Relaxed point defects in RaWS4 (P4/nbm)

Each is one defect in a periodic cell, named by the atoms that it adds and removes. Nearby atoms may have rearranged, and its site needn't be the most stable one. Unless it was free, the lattice is the bulk crystal's, which may come from another functional.

One W vacancy (Ra12S48W11), relaxed in r2SCAN:
71
Lattice="8.2179 8.2179 0 -8.2179 8.2179 0 0 16.4359 17.8607" pbc="T T T"
W -5.255 6.509 0.527
W -1.178 2.388 0.641
Ra 2.906 10.574 0.603
S -1.247 10.891 0.554
W 3.133 6.408 0.868
Ra -1.142 6.692 1.145
S 1.441 13.392 1.336
Ra -5.363 10.501 1.511
S 4.576 7.688 1.912
S -0.161 17.313 1.87
S -0.042 9.911 1.959
S 5.748 11.783 1.96
S -4.269 7.43 2.286
S 1.861 5.465 2.392
S -3.477 11.754 4.128
S 2.562 9.73 4.234
S -1.66 7.534 4.412
S 0.561 13.758 4.424
S 1.986 17.805 4.86
S -1.714 16.381 5.007
S 5.171 11.888 5.215
S -7.792 12.998 5.16
Ra -4.69 14.83 5.203
Ra -0.507 10.619 5.27
Ra 3.568 14.832 5.72
W -4.601 10.75 5.77
W -0.56 6.501 6.039
W 3.517 10.707 5.985
W -0.564 14.8 5.982
S 0.905 7.885 6.883
S 4.932 17.657 6.928
S 2.104 12.044 6.97
S -1.892 13.39 7.02
Ra -0.649 18.77 7.126
S -5.404 12.186 7.178
S 0.805 15.69 7.457
S -3.982 17.459 7.454
S 6.329 14.056 7.646
S 0.877 10.59 9.778
S -1.637 16.785 9.806
S 2.937 15.049 9.924
S 4.82 20.378 9.984
S 2.52 23.026 9.976
S 1.011 19.079 10.108
S -3.115 20.504 10.166
S 6.477 16.539 10.251
Ra -0.297 13.679 10.356
Ra -4.52 17.711 11.138
W -0.334 17.769 11.285
W -4.394 21.843 11.343
W 3.797 21.803 11.287
W -0.336 26.042 11.329
Ra -0.312 21.954 11.412
Ra 3.823 17.748 11.717
S -2.961 14.851 12.319
S 0.804 16.277 12.399
S -5.947 20.69 12.357
S 6.811 19.288 12.539
S -1.497 18.923 12.716
S 0.92 24.824 12.662
S 2.579 20.754 12.786
S -3.221 22.908 12.861
S -0.089 27.89 16.847
S 5.847 26.03 16.946
S -6.207 24.453 17.118
S -3.824 21.806 17.2
S 1.865 24.029 17.393
S 0.295 20.15 17.576
S 4.226 21.318 17.593
S -2.581 25.935 17.759
Ra -1.079 31.212 17.755
